Relaxed crystal structures

BaCo4InO7 (F-43m), relaxed in r2SCAN+U:
{"group": "F-43m", "cell": {"a": 8.81}, "sites": [["Ba", "4a", 0, 0, 0], ["In", "4c", 0.25, 0.25, 0.25], ["Co", "16e", 0.6263, 0.6263, 0.6263], ["O", "4b", 0.5, 0.5, 0.5], ["O", "24g", 0.0038, 0.25, 0.25]]}

BaCo4TiO7 (F-43m), relaxed in r2SCAN+U:
{"group": "F-43m", "cell": {"a": 8.624}, "sites": [["Ba", "4a", 0, 0, 0], ["Ti", "4c", 0.25, 0.25, 0.25], ["Co", "16e", 0.6275, 0.6275, 0.6275], ["O", "4b", 0.5, 0.5, 0.5], ["O", "24g", 0.0186, 0.25, 0.25]]}

BaMgCo4O7 (Imm2), relaxed in r2SCAN+U:
{"group": "Imm2", "cell": {"a": 6.067, "b": 6.185, "c": 8.686}, "sites": [["Ba", "2a", 0, 0, 0], ["Mg", "2b", 0, 0.5, 0.2663], ["Co", "4d", 0, 0.2542, 0.6355], ["Co", "4c", 0.2547, 0, 0.3735], ["O", "2a", 0, 0, 0.5045], ["O", "2b", 0, 0.5, 1.0157], ["O", "2b", 0, 0.5, 0.5031], ["O", "8e", 0.247, 0.2568, 0.272]]}

BaCo4SnO7 (F-43m), relaxed in r2SCAN+U:
{"group": "F-43m", "cell": {"a": 8.767}, "sites": [["Ba", "4a", 0, 0, 0], ["Sn", "4c", 0.25, 0.25, 0.25], ["Co", "16e", 0.626, 0.626, 0.626], ["O", "4b", 0.5, 0.5, 0.5], ["O", "24g", 0.0123, 0.25, 0.25]]}

BaCo4GeO7 (F-43m), relaxed in r2SCAN+U:
{"group": "F-43m", "cell": {"a": 8.536}, "sites": [["Ba", "4a", 0, 0, 0], ["Ge", "4c", 0.25, 0.25, 0.25], ["Co", "16e", 0.6276, 0.6276, 0.6276], ["O", "4b", 0.5, 0.5, 0.5], ["O", "24g", 0.0231, 0.25, 0.25]]}

BaCo4SnO7 (I-4), relaxed in r2SCAN+U:
{"group": "I-4", "cell": {"a": 6.158, "c": 8.838}, "sites": [["Ba", "2a", 0, 0, 0], ["Co", "8g", 0.0109, 0.2527, 0.6262], ["Sn", "2c", 0, 0.5, 0.25], ["O", "2b", 0, 0, 0.5], ["O", "4f", 0, 0.5, 0.0134], ["O", "8g", 0.2113, 0.2352, 0.2359]]}

BaCo4TcO7 (F-43m), relaxed in r2SCAN+U:
{"group": "F-43m", "cell": {"a": 8.677}, "sites": [["Ba", "4a", 0, 0, 0], ["Tc", "4c", 0.25, 0.25, 0.25], ["Co", "16e", 0.6267, 0.6267, 0.6267], ["O", "4b", 0.5, 0.5, 0.5], ["O", "24g", 0.0153, 0.25, 0.25]]}

BaCo3Al2O7 (Cm), relaxed in r2SCAN+U:
{"group": "Cm", "cell": {"a": 10.713, "b": 6.018, "c": 6, "beta": 124.02}, "sites": [["Ba", "2a", 0, 0, 0], ["Co", "2a", 0.2322, 0, 0.7341], ["Co", "4b", 0.371, 0.2542, 0.3689], ["Al", "2a", 0.6245, 0, 0.8865], ["Al", "2a", 0.6361, 0, 0.3998], ["O", "2a", 0.0038, 0, 0.4636], ["O", "2a", 0.5175, 0, 0.5252], ["O", "2a", 0.5225, 0, 0.0409], ["O", "4b", 0.2266, 0.2509, 0.9794], ["O", "4b", 0.2519, 0.2628, 0.5236]]}

BaCo4SnO7 (I-4), relaxed in PBE+U:
{"group": "I-4", "cell": {"a": 6.219, "c": 8.934}, "sites": [["Ba", "2a", 0, 0, 0], ["Co", "8g", 0.0114, 0.2525, 0.6264], ["Sn", "2c", 0, 0.5, 0.25], ["O", "2b", 0, 0, 0.5], ["O", "4f", 0, 0.5, 0.0124], ["O", "8g", 0.2087, 0.231, 0.2332]]}
